Relaxed structures from a DFT study of CO on N's site in free-standing monolayer h-BN

They can include metastable forms and reference structures, such as a clean host or a free molecule. Learned potentials proposed many of the starting structures, and made any amorphous part.

A slab (B81CN80O, charge +1), relaxed in HSE06:
163
Lattice="22.4557 0 0 -11.2278 19.4472 0 0 0 16" pbc="T T F"
B 11.228 6.481 6.944
N 8.734 7.921 6.922
N 11.228 7.92 6.911
N 13.722 7.921 6.924
B 7.489 8.642 6.923
B 9.981 8.64 6.905
B 12.474 8.64 6.906
B 14.967 8.642 6.926
N -4.992 10.085 6.933
N 4.992 10.085 6.932
N 7.486 10.082 6.908
N 9.981 10.081 6.893
N 12.475 10.081 6.894
N 14.97 10.082 6.909
B -3.745 10.806 6.944
B 3.745 10.806 6.943
B 6.24 10.803 6.922
B 8.734 10.8 6.904
B 11.228 10.798 6.898
B 13.722 10.8 6.905
B 16.216 10.803 6.923
N -6.238 12.244 6.939
N 6.238 12.244 6.939
N 8.733 12.242 6.927
N 11.228 12.241 6.925
N 13.723 12.242 6.927
B 11.228 2.16 7.046
N 8.734 3.6 7.042
N 11.228 3.6 7.016
N 13.722 3.6 7.045
B 9.982 4.321 7.005
B 12.474 4.321 7.006
N 7.488 5.761 7
N 9.981 5.76 6.965
N 12.475 5.76 6.966
N 14.968 5.761 7.003
B 6.246 6.485 7.002
B 8.736 6.482 6.959
B 13.72 6.482 6.961
B 16.21 6.485 7.005
N -3.747 7.928 6.996
N -1.249 7.923 7.031
N 1.249 7.923 7.03
N 3.748 7.928 6.993
N 6.24 7.922 6.953
N 16.216 7.922 6.956
B -2.5 8.648 6.991
B 0 8.648 7.007
B 2.5 8.648 6.99
B 4.997 8.648 6.955
B 17.459 8.648 6.958
N -2.496 10.084 6.957
N 0 10.083 6.968
N 2.496 10.084 6.956
B -1.249 10.806 6.958
B 1.249 10.806 6.958
N -3.744 12.246 6.95
N -1.248 12.245 6.957
N 1.248 12.245 6.957
N 3.744 12.246 6.95
B -4.991 12.965 6.964
B -2.496 12.966 6.966
B 0 12.966 6.966
B 2.496 12.966 6.966
B 4.991 12.965 6.964
B 7.485 12.959 6.958
B 9.98 12.955 6.955
B 12.476 12.955 6.955
B 14.971 12.959 6.958
N -7.484 14.401 7.023
N -4.992 14.406 7.011
N -2.497 14.407 6.995
N 0 14.406 6.988
N 2.497 14.407 6.996
N 4.993 14.407 7.012
N 7.484 14.401 7.024
N 9.98 14.398 7.035
N 12.476 14.398 7.035
B -3.743 15.125 7.029
B -1.248 15.126 7.007
B 1.248 15.126 7.007
B 3.743 15.125 7.03
N -1.249 16.567 7.037
N 1.249 16.567 7.038
B 0 17.286 7.046
B 7.486 -0.001 7.139
B 9.981 -0.001 7.071
B 12.475 -0.001 7.072
B 14.97 -0.001 7.142
N 7.487 1.44 7.13
N 9.98 1.44 7.063
N 12.475 1.44 7.064
N 14.969 1.44 7.134
B 8.737 2.161 7.076
B 13.719 2.161 7.079
N 6.242 3.601 7.124
N 16.214 3.601 7.128
B 5.006 4.328 7.145
B 7.492 4.323 7.052
B 14.964 4.323 7.055
B 17.45 4.328 7.149
N -2.506 5.777 7.138
N 2.507 5.777 7.136
N 4.995 5.763 7.064
N 17.46 5.763 7.068
B -1.256 6.495 7.116
B 1.256 6.495 7.115
B 3.758 6.496 7.06
B 18.698 6.496 7.063
B -6.238 15.122 7.061
B 6.238 15.122 7.063
B 8.729 15.108 7.084
B 11.228 15.103 7.109
B 13.727 15.108 7.083
N -3.746 16.567 7.08
N 3.746 16.567 7.082
B -4.989 17.284 7.148
B -2.495 17.286 7.071
B 2.495 17.286 7.072
N -2.498 18.727 7.092
N 0 18.727 7.061
N 2.498 18.727 7.094
B 6.249 2.162 7.176
B 16.207 2.162 7.18
N 0 5.765 7.185
N -8.727 16.548 7.221
N 8.727 16.548 7.223
N -6.241 16.566 7.158
N 6.242 16.566 7.16
B 4.989 17.284 7.151
N -4.996 18.727 7.195
N 4.996 18.727 7.198
N 4.998 1.44 7.285
N 17.458 1.44 7.289
N 3.752 3.605 7.264
N 18.704 3.605 7.267
B 2.53 4.358 7.264
B 19.925 4.358 7.267
N 11.228 16.542 7.292
B -7.482 17.274 7.269
B 7.482 17.274 7.271
B -6.233 19.445 7.298
B 6.233 19.445 7.301
B 3.772 2.166 7.369
B 18.684 2.166 7.373
N -1.275 3.642 7.421
N 1.276 3.642 7.419
B 0 4.355 7.355
B 9.967 17.229 7.386
B 12.489 17.229 7.386
N -7.494 18.723 7.404
N 7.494 18.723 7.407
N 2.521 1.444 7.588
N 19.935 1.444 7.59
B -8.719 19.426 7.613
B 8.72 19.426 7.615
B 1.364 2.254 7.672
B 21.092 2.254 7.673
N -9.963 18.648 7.727
N 9.963 18.648 7.728
B 11.228 19.109 8.14
C 0 1.688 8.18
O 0.001 0.791 9.107

A slab (B81CN80O, net moment 1 μB), relaxed in HSE06:
163
Lattice="22.4557 0 0 -11.2278 19.4472 0 0 0 16" pbc="T T F"
N 9.98 10.082 6.841
N 12.476 10.082 6.841
B 8.733 10.803 6.844
B 11.228 10.803 6.839
B 13.723 10.803 6.844
N 11.228 12.244 6.849
B 11.228 6.481 6.943
N -3.744 7.924 6.948
N 3.745 7.924 6.949
N 6.238 7.921 6.922
N 8.733 7.921 6.899
N 11.228 7.921 6.891
N 13.723 7.921 6.899
N 16.218 7.921 6.921
B -4.992 8.644 6.911
B -2.496 8.643 6.935
B 0 8.643 6.948
B 2.496 8.643 6.936
B 4.992 8.644 6.912
B 7.485 8.642 6.888
B 9.98 8.642 6.874
B 12.476 8.642 6.873
B 14.97 8.642 6.888
N -4.99 10.084 6.874
N -2.495 10.084 6.894
N 0 10.083 6.904
N 2.495 10.084 6.895
N 4.991 10.084 6.875
N 7.485 10.083 6.854
N 14.971 10.082 6.853
B -6.238 10.804 6.86
B -3.743 10.805 6.879
B -1.248 10.804 6.894
B 1.248 10.804 6.895
B 3.743 10.805 6.88
B 6.238 10.804 6.86
N -6.237 12.245 6.865
N -3.743 12.246 6.881
N -1.248 12.245 6.891
N 1.248 12.245 6.892
N 3.743 12.246 6.881
N 6.237 12.245 6.865
N 8.732 12.244 6.851
N 13.724 12.244 6.851
B -7.485 12.965 6.878
B -4.991 12.967 6.89
B -2.495 12.966 6.899
B 0 12.966 6.903
B 2.496 12.966 6.9
B 4.991 12.967 6.89
B 7.485 12.965 6.878
B 9.98 12.964 6.874
B 12.476 12.964 6.874
N -7.484 14.404 6.935
N -4.991 14.408 6.935
N -2.496 14.407 6.932
N 0 14.407 6.932
N 2.496 14.407 6.933
N 4.991 14.408 6.936
N 7.484 14.405 6.935
N 9.98 14.403 6.944
N 12.476 14.403 6.944
N 11.228 3.6 7.036
B 9.98 4.321 7.021
B 12.475 4.321 7.022
N 4.992 5.761 7.047
N 7.486 5.761 7
N 9.98 5.761 6.971
N 12.475 5.761 6.972
N 14.97 5.76 7
N 17.464 5.761 7.047
B 3.748 6.487 7.026
B 6.239 6.481 6.987
B 8.733 6.481 6.955
B 13.723 6.481 6.955
B 16.217 6.481 6.987
B 18.708 6.486 7.026
N -1.248 7.922 6.973
N 1.248 7.922 6.974
B -8.73 15.121 6.992
B -6.239 15.128 6.98
B -3.744 15.127 6.964
B -1.248 15.127 6.954
B 1.248 15.127 6.955
B 3.744 15.127 6.965
B 6.239 15.128 6.981
B 8.731 15.121 6.992
B 11.228 15.12 7.017
N -3.745 16.567 7.026
N -1.248 16.567 6.998
N 1.248 16.567 6.999
N 3.745 16.567 7.028
B -2.496 17.287 7.034
B 0 17.287 7.017
B 2.496 17.287 7.036
B 7.482 -0.001 7.123
B 9.979 -0.001 7.067
B 12.476 -0.001 7.068
B 14.974 -0.001 7.126
N 7.485 1.439 7.131
N 9.98 1.44 7.074
N 12.476 1.44 7.075
N 14.971 1.439 7.135
B 8.732 2.16 7.088
B 11.228 2.16 7.062
B 13.723 2.16 7.09
N 6.24 3.6 7.133
N 8.733 3.6 7.058
N 13.723 3.6 7.06
N 16.216 3.6 7.135
B 4.993 4.321 7.146
B 7.486 4.321 7.062
B 14.97 4.321 7.063
B 17.463 4.321 7.147
N -2.501 5.77 7.094
N 0 5.764 7.142
N 2.501 5.77 7.094
B -1.25 6.485 7.067
B 1.25 6.485 7.067
N -8.727 16.555 7.124
N -6.24 16.568 7.079
N 6.24 16.568 7.081
N 8.727 16.555 7.125
B -4.992 17.287 7.091
B 4.992 17.287 7.094
N -2.497 18.727 7.074
N 0 18.727 7.051
N 2.497 18.727 7.076
B 6.239 2.16 7.18
B 16.217 2.16 7.183
B 2.51 4.34 7.243
B 19.946 4.34 7.244
N 11.228 16.549 7.194
B -7.487 17.285 7.187
B 7.487 17.285 7.189
N -4.995 18.726 7.159
N 4.995 18.726 7.163
N 4.994 1.439 7.282
N 17.462 1.439 7.285
N 3.748 3.603 7.266
N 18.707 3.603 7.268
B 0 4.337 7.334
B 9.97 17.255 7.292
B 12.486 17.255 7.291
N -7.493 18.724 7.343
N 7.493 18.724 7.346
B -6.242 19.444 7.267
B 6.242 19.444 7.27
B 3.752 2.16 7.386
B 18.704 2.16 7.388
N -1.269 3.635 7.408
N 1.269 3.635 7.408
N 2.516 1.445 7.623
N 19.94 1.445 7.625
N -9.963 18.655 7.626
N 9.963 18.655 7.627
B -8.735 19.432 7.57
B 8.735 19.432 7.572
B 1.324 2.241 7.76
B 21.132 2.241 7.761
B 11.228 19.152 8.105
C 0 1.68 8.285
O 0.001 0.627 9.161

A slab (B81CN80O, net moment 1 μB), relaxed in HSE06:
163
Lattice="22.4557 0 0 -11.2278 19.4472 0 0 0 16" pbc="T T F"
B 7.486 0.001 6.89
B 9.982 0 6.881
B 12.478 -0.001 6.927
N 7.488 1.441 6.91
N 9.982 1.441 6.886
N 12.476 1.44 6.915
B 8.735 2.162 6.904
B 11.229 2.161 6.9
B 13.723 2.16 6.94
N 8.733 3.602 6.926
N 11.228 3.601 6.905
N 13.723 3.601 6.924
B 9.98 4.322 6.922
B 12.475 4.322 6.912
B 14.97 4.321 6.947
N 9.98 5.763 6.941
N 12.475 5.762 6.915
N 14.97 5.762 6.926
B 11.228 6.483 6.932
B 13.723 6.482 6.915
B 16.218 6.483 6.941
N 11.227 7.923 6.945
N 13.723 7.923 6.911
N 16.218 7.923 6.914
B -4.99 8.643 6.926
B 12.475 8.643 6.929
B 14.97 8.643 6.904
N -4.989 10.083 6.899
N 12.475 10.084 6.937
N 14.97 10.084 6.895
B -6.237 10.803 6.886
B -3.741 10.802 6.911
B 13.722 10.804 6.915
N -6.237 12.243 6.875
N -3.741 12.243 6.884
N -1.246 12.243 6.941
N 13.722 12.244 6.921
B -7.485 12.962 6.897
B -4.989 12.963 6.87
B -2.494 12.963 6.899
N -7.485 14.402 6.905
N -4.99 14.405 6.86
N -2.494 14.404 6.878
N 0.001 14.404 6.938
B -6.238 15.124 6.885
B -3.742 15.125 6.862
B -1.246 15.125 6.898
N -6.239 16.566 6.904
N -3.743 16.566 6.86
N -1.246 16.566 6.884
B -4.99 17.286 6.886
B -2.494 17.286 6.867
B 0.002 17.286 6.91
N -4.991 18.728 6.906
N -2.494 18.727 6.868
N 0.002 18.726 6.899
B 4.993 0.001 6.992
B 14.973 -0.001 7.024
N 5 1.442 7.024
N 14.969 1.439 6.991
B 6.244 2.163 6.976
B 16.213 2.161 7.043
N 6.238 3.603 7.01
N 16.216 3.601 7.004
B 7.485 4.323 6.975
N 7.485 5.763 6.999
N 17.464 5.764 6.998
B -3.745 6.486 7.032
B 8.733 6.483 6.977
N -3.742 7.924 6.976
N 8.732 7.923 6.995
B -2.493 8.641 7.007
B 7.485 8.644 7.03
B 9.98 8.643 6.977
N -2.493 10.081 6.958
N 0 10.081 7.036
N 7.485 10.084 7.043
N 9.98 10.084 6.995
B -1.246 10.802 6.978
B 1.247 10.803 7.04
B 8.732 10.804 7.032
B 11.227 10.804 6.976
N 1.248 12.243 7.007
N 11.227 12.244 7
B 0.001 12.964 6.962
B 2.495 12.965 7.026
B 12.474 12.964 6.974
N 2.496 14.405 7.013
N 12.474 14.404 7.011
B 1.249 15.125 6.968
B 13.724 15.119 6.975
N -8.729 16.557 7.025
N 1.25 16.566 6.953
B -7.485 17.284 6.992
B 2.497 17.286 6.993
N 2.498 18.726 6.976
B 4.992 4.324 7.106
B 17.461 4.324 7.065
N -2.5 5.772 7.146
N 4.991 5.764 7.107
B 6.238 6.483 7.052
N -1.246 7.92 7.095
N 3.742 7.923 7.119
N 6.238 7.924 7.055
B 0 8.641 7.099
B 2.493 8.641 7.117
B 4.99 8.643 7.081
N 2.494 10.082 7.074
N 4.99 10.084 7.072
B 3.742 10.803 7.067
B 6.237 10.804 7.063
N 3.743 12.244 7.055
N 6.238 12.245 7.076
N 8.732 12.244 7.06
B 4.99 12.966 7.072
B 7.485 12.965 7.087
B 9.98 12.964 7.056
N 4.991 14.407 7.084
N 7.485 14.406 7.129
N 9.979 14.404 7.114
B 3.744 15.126 7.051
B 6.239 15.128 7.129
B 11.227 15.123 7.111
N 3.745 16.567 7.051
B 4.992 17.287 7.115
N -7.484 18.726 7.061
N 4.993 18.727 7.112
B 17.466 0.001 7.211
N 17.454 1.44 7.156
B 3.766 2.164 7.178
N 3.747 3.605 7.215
N 18.701 3.609 7.221
B -1.248 6.481 7.198
B 3.743 6.484 7.158
N 1.246 7.919 7.156
B 8.732 15.124 7.168
N 6.24 16.57 7.17
N 11.227 16.56 7.221
B 12.484 17.265 7.182
N 2.535 1.441 7.341
B 18.684 2.166 7.311
B 2.502 4.329 7.347
B 19.942 4.344 7.306
N -0.003 5.756 7.337
N 2.497 5.765 7.256
B 1.245 6.479 7.255
N 8.731 16.563 7.267
B 7.487 17.29 7.268
N -9.961 18.692 7.344
N 7.489 18.733 7.349
B -8.719 19.439 7.262
B 9.977 17.277 7.355
B 19.954 0.007 7.562
N 19.897 1.458 7.626
N -1.294 3.648 7.622
N 1.266 3.615 7.587
B -0.009 4.325 7.555
N 9.978 18.704 7.594
B 1.36 2.184 7.711
B 11.265 19.339 7.715
B 20.967 2.301 8.094
C 0.219 1.316 8.244
O -0.678 1.835 9.14

A slab (B81CN80O, charge -1), relaxed in HSE06:
163
Lattice="22.4557 0 0 -11.2278 19.4472 0 0 0 16" pbc="T T F"
N 9.981 5.764 6.934
N 12.475 5.764 6.934
B 8.732 6.484 6.931
B 11.228 6.485 6.919
B 13.724 6.484 6.931
N -3.742 7.921 6.918
N -1.247 7.916 6.922
N 1.247 7.916 6.921
N 3.743 7.921 6.917
N 6.238 7.923 6.91
N 8.733 7.926 6.901
N 11.228 7.926 6.896
N 13.723 7.926 6.901
N 16.218 7.923 6.911
B -4.988 8.641 6.898
B -2.493 8.636 6.898
B 0 8.634 6.9
B 2.493 8.636 6.898
B 4.988 8.641 6.898
B 7.484 8.645 6.895
B 9.98 8.648 6.891
B 12.476 8.648 6.892
B 14.972 8.645 6.895
N -4.989 10.083 6.872
N -2.494 10.08 6.865
N 0 10.079 6.863
N 2.494 10.08 6.865
N 4.99 10.083 6.872
N 7.485 10.087 6.879
N 9.98 10.089 6.884
N 12.476 10.089 6.884
N 14.971 10.087 6.879
B -6.236 10.806 6.877
B -3.741 10.802 6.866
B -1.247 10.799 6.859
B 1.247 10.799 6.858
B 3.741 10.802 6.866
B 6.237 10.806 6.877
B 8.733 10.812 6.886
B 11.228 10.814 6.892
B 13.723 10.812 6.887
N -6.236 12.246 6.885
N -3.741 12.243 6.867
N -1.247 12.241 6.855
N 1.247 12.241 6.855
N 3.742 12.243 6.867
N 6.237 12.246 6.885
N 8.733 12.25 6.902
N 11.228 12.252 6.913
N 13.723 12.25 6.903
B -7.485 12.972 6.912
B -4.989 12.967 6.889
B -2.494 12.963 6.87
B 0 12.962 6.862
B 2.495 12.963 6.869
B 4.99 12.967 6.888
B 7.485 12.972 6.911
B 9.981 12.979 6.932
B 12.475 12.979 6.932
N -4.988 14.406 6.92
N -2.493 14.403 6.892
N 0 14.403 6.88
N 2.494 14.403 6.891
N 4.988 14.406 6.919
B -3.742 15.126 6.926
B -1.247 15.124 6.899
B 1.247 15.124 6.899
B 3.742 15.126 6.925
N -1.246 16.564 6.928
N 1.247 16.564 6.928
B 0 17.285 6.938
B 7.486 -0.002 7.042
B 9.98 -0.001 6.977
B 12.476 -0.001 6.977
B 14.97 -0.002 7.042
N 9.982 1.44 6.983
N 12.474 1.44 6.983
B 8.733 2.16 7.008
B 11.228 2.16 6.975
B 13.723 2.16 7.008
N 8.735 3.602 6.991
N 11.228 3.602 6.962
N 13.721 3.602 6.991
B 7.484 4.321 7.01
B 9.98 4.322 6.961
B 12.476 4.322 6.961
B 14.972 4.321 7.01
N -2.498 5.76 7.036
N 2.498 5.76 7.036
N 4.992 5.761 7.009
N 7.486 5.763 6.965
N 14.97 5.763 6.965
N 17.464 5.761 7.009
B -3.74 6.477 6.985
B -1.245 6.47 7.005
B 1.245 6.47 7.005
B 3.74 6.477 6.985
B 6.235 6.48 6.959
B 16.221 6.48 6.96
N -7.482 14.409 6.953
N 7.482 14.409 6.953
N 9.98 14.414 6.986
N 12.476 14.414 6.986
B -8.731 15.139 7.008
B -6.237 15.132 6.967
B 6.237 15.132 6.966
B 8.732 15.139 7.007
B 11.228 15.149 7.043
N -6.232 16.567 7.033
N -3.739 16.565 6.968
N 3.739 16.565 6.967
N 6.232 16.567 7.032
B -4.989 17.287 7.03
B -2.494 17.285 6.962
B 2.495 17.285 6.962
B 4.989 17.287 7.029
N -2.492 18.725 6.989
N 0 18.725 6.959
N 2.493 18.725 6.989
N 7.491 1.44 7.051
N 14.965 1.44 7.051
B 6.239 2.158 7.112
B 16.217 2.158 7.112
N 6.243 3.602 7.079
N 16.213 3.602 7.079
B 4.988 4.318 7.1
B 17.468 4.318 7.1
N 0 5.753 7.066
N -8.724 16.568 7.094
N 8.724 16.568 7.094
B -7.484 17.294 7.126
B 7.484 17.295 7.125
N -4.984 18.725 7.083
N 4.984 18.725 7.083
N 5.004 1.44 7.209
N 17.452 1.44 7.209
N 3.752 3.603 7.215
N 18.704 3.603 7.215
B -2.494 4.317 7.179
B 0 4.306 7.242
B 2.495 4.317 7.178
N 11.228 16.573 7.164
B -9.972 17.306 7.222
B 9.972 17.306 7.222
N -7.474 18.727 7.245
N 7.475 18.727 7.245
B -6.237 19.445 7.187
B 6.237 19.445 7.186
B 3.751 2.156 7.328
B 18.705 2.156 7.327
N -1.262 3.609 7.313
N 1.262 3.609 7.313
N -9.955 18.707 7.426
N 9.955 18.707 7.426
B -8.735 19.443 7.434
B 8.735 19.443 7.434
N 2.533 1.447 7.549
N 19.923 1.447 7.549
B 1.292 2.193 7.693
B 21.164 2.193 7.693
B 11.228 19.36 7.872
C 0 1.555 8.13
O 0 0.51 9.145

A slab (B81CN80O, charge +1), relaxed in rev-vdW-DF2:
163
Lattice="22.5838 0 0 -11.2919 19.5581 0 0 0 16" pbc="T T F"
B 10.04 0.001 6.938
N 10.039 1.45 6.919
N 12.547 1.449 6.935
B 8.789 2.176 6.936
B 11.293 2.175 6.91
B 13.798 2.175 6.949
N 8.783 3.624 6.934
N 11.292 3.623 6.89
N 13.801 3.622 6.91
B 10.039 4.349 6.906
B 12.545 4.348 6.885
B 15.051 4.348 6.934
N 10.037 5.796 6.908
N 12.546 5.796 6.872
N 15.055 5.795 6.901
B 11.291 6.521 6.888
B 13.799 6.521 6.876
B 16.306 6.523 6.933
N 11.291 7.969 6.898
N 13.8 7.968 6.872
N 16.31 7.968 6.908
B -5.022 8.695 6.947
B 10.037 8.693 6.941
B 12.545 8.692 6.888
B 15.054 8.693 6.885
N -5.018 10.14 6.933
N 12.545 10.141 6.909
N 15.055 10.141 6.891
B -6.274 10.864 6.91
B 13.8 10.863 6.908
N -6.273 12.312 6.92
N 13.8 12.312 6.937
B -5.018 13.036 6.939
B 15.056 13.031 6.938
N -5.019 14.486 6.947
N -2.508 18.835 6.946
B 7.534 0.002 6.967
B 12.548 0.001 6.972
N 15.053 1.449 7.019
N 7.533 1.451 6.968
B 6.289 2.179 7.033
N 6.276 3.626 7.045
N 16.307 3.623 7.015
B 7.533 4.351 6.987
N 7.528 5.797 6.994
N 17.562 5.797 7.014
B 8.784 6.522 6.953
N -3.765 7.97 7.016
N 8.782 7.969 6.968
B 7.529 8.694 7.022
N -2.509 10.139 7.027
N 7.527 10.142 7.043
N 10.036 10.141 6.969
B -3.764 10.864 6.97
B 8.782 10.864 7.023
B 11.29 10.863 6.955
N -3.763 12.313 6.959
N -1.254 12.312 7.032
N 11.29 12.313 6.998
B -2.509 13.037 6.987
B 12.545 13.032 6.99
N -7.527 14.482 6.971
N -2.509 14.487 6.975
N 0.001 14.487 7.034
N 12.544 14.483 7.049
B -6.272 15.206 6.969
B -3.763 15.21 6.958
B -1.254 15.211 6.994
B 13.804 15.195 7.036
N -6.275 16.66 7
N -3.766 16.661 6.959
N -1.254 16.661 6.975
N 1.257 16.661 7.034
B -5.016 17.383 6.983
B -2.507 17.385 6.958
B 0.002 17.385 6.989
N -5.019 18.836 6.998
N 0.002 18.834 6.96
N 2.512 18.835 7.031
B 5.031 0.003 7.075
B 15.054 0.001 7.072
N 5.034 1.452 7.1
B 16.298 2.176 7.071
B 5.03 4.355 7.136
B 17.551 4.355 7.087
N 5.021 5.799 7.128
B 6.278 6.524 7.058
B 18.811 6.529 7.069
N 6.274 7.97 7.062
B -2.511 8.693 7.068
B 5.021 8.695 7.109
N 0 10.138 7.12
N 2.509 10.139 7.143
N 5.019 10.142 7.109
B -1.255 10.865 7.061
B 1.255 10.866 7.122
B 3.764 10.866 7.126
B 6.274 10.865 7.087
N 1.255 12.313 7.096
N 3.764 12.314 7.123
N 6.273 12.314 7.11
N 8.781 12.313 7.064
B 0 13.038 7.055
B 2.509 13.039 7.107
B 5.019 13.039 7.128
B 7.527 13.035 7.112
B 10.035 13.033 7.061
N 2.51 14.488 7.097
N 5.02 14.489 7.146
N 10.035 14.484 7.132
B 1.255 15.212 7.056
B 3.764 15.212 7.125
B 11.29 15.197 7.14
N -8.777 16.645 7.103
N 3.767 16.663 7.123
B -7.525 17.373 7.077
B 2.51 17.386 7.064
N -7.529 18.834 7.141
N 17.55 1.451 7.21
B 3.805 2.183 7.235
N -2.519 5.807 7.207
B 3.77 6.526 7.191
N -1.256 7.964 7.169
N 1.253 7.963 7.223
N 3.765 7.969 7.16
B -0.001 8.694 7.176
B 2.51 8.693 7.176
N 7.527 14.486 7.164
B 6.273 15.211 7.18
B 8.78 15.203 7.195
N 6.276 16.665 7.227
B 12.558 17.344 7.238
B 5.017 17.385 7.18
N 5.021 18.837 7.173
B 17.556 0.003 7.272
N 3.771 3.628 7.252
N 18.804 3.631 7.27
N 2.513 5.801 7.296
B -1.262 6.526 7.269
B 1.257 6.523 7.313
N 8.779 16.654 7.301
N 11.29 16.651 7.256
B 7.526 17.382 7.317
B -8.76 19.545 7.315
N 2.553 1.453 7.383
B 18.773 2.186 7.366
B 2.525 4.365 7.373
B 20.04 4.381 7.365
N -0.006 5.788 7.407
B 10.029 17.362 7.377
N -10.019 18.793 7.384
N 7.531 18.842 7.411
B 20.056 0 7.614
N 1.273 3.64 7.595
B -0.009 4.362 7.611
N 10.03 18.809 7.598
N 20.004 1.471 7.705
B 1.378 2.217 7.672
N -1.309 3.672 7.704
B 11.316 19.429 7.674
B 21.061 2.329 8.13
C 0.215 1.325 8.179
O -0.589 1.79 9.128

A slab (B81CN80O, net moment 1 μB), relaxed in rev-vdW-DF2:
163
Lattice="22.5838 0 0 -11.2919 19.5581 0 0 0 16" pbc="T T F"
N 10.037 5.794 6.941
N 12.546 5.794 6.941
B 8.783 6.518 6.929
B 11.292 6.518 6.919
B 13.801 6.518 6.929
N -3.766 7.969 6.918
N -1.255 7.966 6.934
N 1.255 7.966 6.934
N 3.766 7.969 6.918
N 6.274 7.967 6.902
N 8.783 7.967 6.887
N 11.292 7.967 6.881
N 13.801 7.967 6.887
N 16.31 7.967 6.902
B -5.02 8.693 6.893
B -2.51 8.692 6.906
B 0 8.692 6.914
B 2.51 8.692 6.906
B 5.02 8.693 6.893
B 7.528 8.692 6.879
B 10.037 8.692 6.87
B 12.546 8.692 6.87
B 15.055 8.692 6.88
N -5.019 10.142 6.871
N -2.51 10.141 6.88
N 0 10.14 6.884
N 2.51 10.141 6.879
N 5.019 10.142 6.869
N 7.528 10.141 6.858
N 10.037 10.141 6.851
N 12.547 10.141 6.852
N 15.056 10.141 6.859
B -6.274 10.866 6.867
B -3.764 10.866 6.876
B -1.255 10.866 6.882
B 1.255 10.866 6.882
B 3.765 10.866 6.875
B 6.274 10.866 6.865
B 8.783 10.866 6.856
B 11.292 10.866 6.853
B 13.801 10.866 6.857
N -6.273 12.315 6.881
N -3.764 12.316 6.888
N -1.255 12.315 6.891
N 1.255 12.315 6.89
N 3.764 12.316 6.886
N 6.273 12.315 6.878
N 8.782 12.315 6.87
N 11.292 12.315 6.87
N 13.802 12.315 6.871
B -7.527 13.039 6.897
B -5.019 13.041 6.903
B -2.51 13.04 6.905
B 0 13.04 6.904
B 2.51 13.04 6.903
B 5.019 13.041 6.901
B 7.527 13.039 6.895
B 10.037 13.039 6.893
B 12.547 13.039 6.894
N -5.02 14.49 6.95
N -2.51 14.489 6.94
N 0 14.488 6.935
N 2.51 14.489 6.939
N 5.02 14.49 6.947
B 10.036 -0.001 7.042
B 12.547 -0.001 7.041
N 10.037 1.448 7.039
N 12.547 1.448 7.038
B 11.292 2.172 7.023
N 8.783 3.621 7.02
N 11.292 3.621 6.996
N 13.801 3.621 7.019
B 7.529 4.345 7.026
B 10.037 4.345 6.984
B 12.546 4.345 6.983
B 15.055 4.345 7.025
N -2.515 5.802 7.045
N 2.515 5.802 7.045
N 5.021 5.794 7.009
N 7.529 5.794 6.968
N 15.055 5.794 6.967
N 17.563 5.794 7.008
B -1.257 6.52 7.018
B 1.257 6.52 7.018
B 3.769 6.523 6.986
B 6.274 6.518 6.956
B 16.309 6.518 6.956
B 18.815 6.523 6.986
N -7.527 14.487 6.953
N 7.527 14.487 6.95
N 10.036 14.487 6.959
N 12.547 14.487 6.96
B -8.78 15.208 7.004
B -6.274 15.214 6.993
B -3.765 15.213 6.973
B -1.255 15.213 6.957
B 1.255 15.213 6.956
B 3.765 15.213 6.97
B 6.274 15.214 6.99
B 8.78 15.208 7.003
B 11.292 15.208 7.027
N -3.766 16.662 7.028
N -1.255 16.661 6.995
N 1.255 16.661 6.994
N 3.766 16.662 7.025
B -2.51 17.385 7.028
B 0 17.385 7.006
B 2.51 17.385 7.026
N 0 18.833 7.028
B 7.526 -0.001 7.103
B 15.058 -0.001 7.101
N 7.528 1.448 7.102
N 15.056 1.448 7.1
B 6.275 2.173 7.149
B 8.783 2.172 7.053
B 13.801 2.172 7.051
B 16.309 2.173 7.147
N 6.275 3.621 7.096
N 16.308 3.621 7.095
B 5.022 4.346 7.106
B 17.562 4.346 7.105
N 0 5.795 7.087
N -8.777 16.652 7.127
N -6.275 16.663 7.085
N 6.275 16.663 7.082
N 8.777 16.652 7.125
B -5.02 17.385 7.091
B 5.02 17.385 7.088
N -5.023 18.834 7.147
N -2.511 18.834 7.057
N 2.511 18.834 7.055
N 5.023 18.834 7.145
B 17.568 -0.001 7.248
N 3.77 3.624 7.225
N 18.814 3.624 7.224
B 2.524 4.363 7.194
B 20.06 4.363 7.193
N 11.292 16.647 7.191
B -7.529 17.384 7.186
B 7.529 17.384 7.183
B 5.016 -0.001 7.251
N 5.023 1.448 7.254
N 17.561 1.448 7.252
B 0 4.359 7.277
B 10.027 17.358 7.282
B 12.556 17.358 7.282
N -7.534 18.833 7.331
N 7.534 18.833 7.329
B 3.775 2.174 7.352
B 18.809 2.174 7.35
N -1.275 3.653 7.352
N 1.275 3.653 7.353
B -8.783 19.547 7.549
B 8.783 19.547 7.548
N 2.532 1.456 7.589
N 20.052 1.456 7.588
N -10.02 18.77 7.603
N 10.02 18.77 7.602
B 1.327 2.251 7.712
B 21.256 2.251 7.712
B 11.292 19.284 8.071
C 0 1.688 8.23
O 0 0.649 9.149
